Relaxed structures from a DFT study of these cases:
- a 2-atom Ti cluster on bare GaN(10-10)
- a single Ti adatom on bare GaN(10-10)
- a 3-atom Ti cluster on bare GaN(10-10)
- a 4-atom Ti cluster on bare GaN(10-10)
- a 5-atom Ti cluster on bare GaN(10-10)
- a 6-atom Ti cluster on bare GaN(10-10)

They can include metastable forms and reference structures, such as a clean host or a free molecule. Learned potentials proposed many of the starting structures, and made any amorphous part.

A slab (Ga48N48Ti6, net moment 4 μB), relaxed in rev-vdW-DF2 with the first 48 atoms held:
102
Lattice="10.8451 0 0 -4.9375 9.0948 0 0 0 27.6" pbc="T T F"
N 8.517 0.959 2
N 0.464 2.475 2
N 3.256 3.991 2
N 6.048 5.507 2
N -2.005 7.022 2
N 0.787 8.538 2
Ga 1.319 0.9 2.248
Ga 4.111 2.416 2.248
Ga 6.903 3.932 2.248
Ga -1.15 5.448 2.248
Ga 1.642 6.964 2.248
Ga 4.434 8.479 2.248
Ga 6.825 0.746 2.797
Ga -1.228 2.262 2.797
Ga 1.564 3.778 2.797
Ga 4.356 5.293 2.797
Ga -3.697 6.809 2.797
Ga -0.904 8.325 2.797
N 3.105 0.939 2.882
N 5.898 2.455 2.882
N -2.156 3.97 2.882
N 0.637 5.486 2.882
N 3.429 7.002 2.882
N -4.624 8.518 2.882
N 7.118 0.207 4.729
N -0.935 1.723 4.729
N 1.857 3.238 4.729
N 4.649 4.754 4.729
N -3.404 6.27 4.729
N -0.612 7.786 4.729
Ga -0.011 0.02 4.779
Ga 2.781 1.536 4.779
Ga 5.573 3.052 4.779
Ga -2.48 4.567 4.779
Ga 0.312 6.083 4.779
Ga 3.105 7.599 4.779
N 1.699 0.199 5.649
Ga 8.215 1.514 5.622
N 4.491 1.715 5.649
Ga 0.162 3.03 5.622
N 7.284 3.231 5.649
Ga 2.955 4.546 5.622
N -0.77 4.747 5.649
Ga 5.747 6.062 5.622
N 2.023 6.263 5.649
Ga -2.306 7.578 5.622
N 4.815 7.778 5.649
Ga 0.486 9.093 5.622
Ga 1.37 0.745 7.537
N 8.54 0.97 7.513
Ga 4.162 2.287 7.474
N 0.435 2.462 7.482
Ga 7.022 3.831 7.51
N 3.259 4.01 7.486
Ga -1.111 5.32 7.516
N 6.062 5.532 7.529
Ga 1.719 6.828 7.488
N -2.024 7.041 7.513
Ga 4.526 8.341 7.52
N 0.777 8.523 7.485
N 5.916 2.438 8.295
Ga 6.82 0.72 8.382
N 3.1 0.965 8.403
Ga 1.533 3.788 8.372
N 0.621 5.515 8.393
N 3.411 7.009 8.442
Ga -1.22 2.3 8.49
N -2.161 4.021 8.538
Ga 4.366 5.295 8.463
Ga -3.684 6.833 8.535
Ga -0.918 8.351 8.466
N 6.178 8.54 8.519
Ga 5.674 2.965 10.077
N 1.796 3.192 10.147
Ga 2.801 1.551 10.233
Ga 0.254 6.141 10.163
Ga 3.096 7.636 10.246
N 7.094 0.227 10.282
N 4.7 4.654 10.299
N -0.604 7.841 10.313
N -0.948 1.755 10.417
N -3.334 6.333 10.412
Ga 5.779 9.054 10.406
Ga -2.424 4.6 10.492
Ga 8.101 1.668 11.033
N 1.636 0.296 11.143
N 4.526 1.841 11.187
Ga 2.876 4.378 11.171
N 7.181 3.288 11.302
N 2.012 6.307 11.296
N -0.638 4.83 11.358
Ga 5.875 6.098 11.43
N 4.668 7.721 11.38
Ga 0.333 2.948 11.525
Ga 0.581 8.966 11.541
Ga -2.196 7.608 11.583
Ti 5.054 3.86 12.404
Ti 0.755 5.45 12.618
Ti 3.589 6.419 12.686
Ti 1.664 0.687 12.951
Ti 4.047 1.525 13
Ti 2.527 3.655 13.647
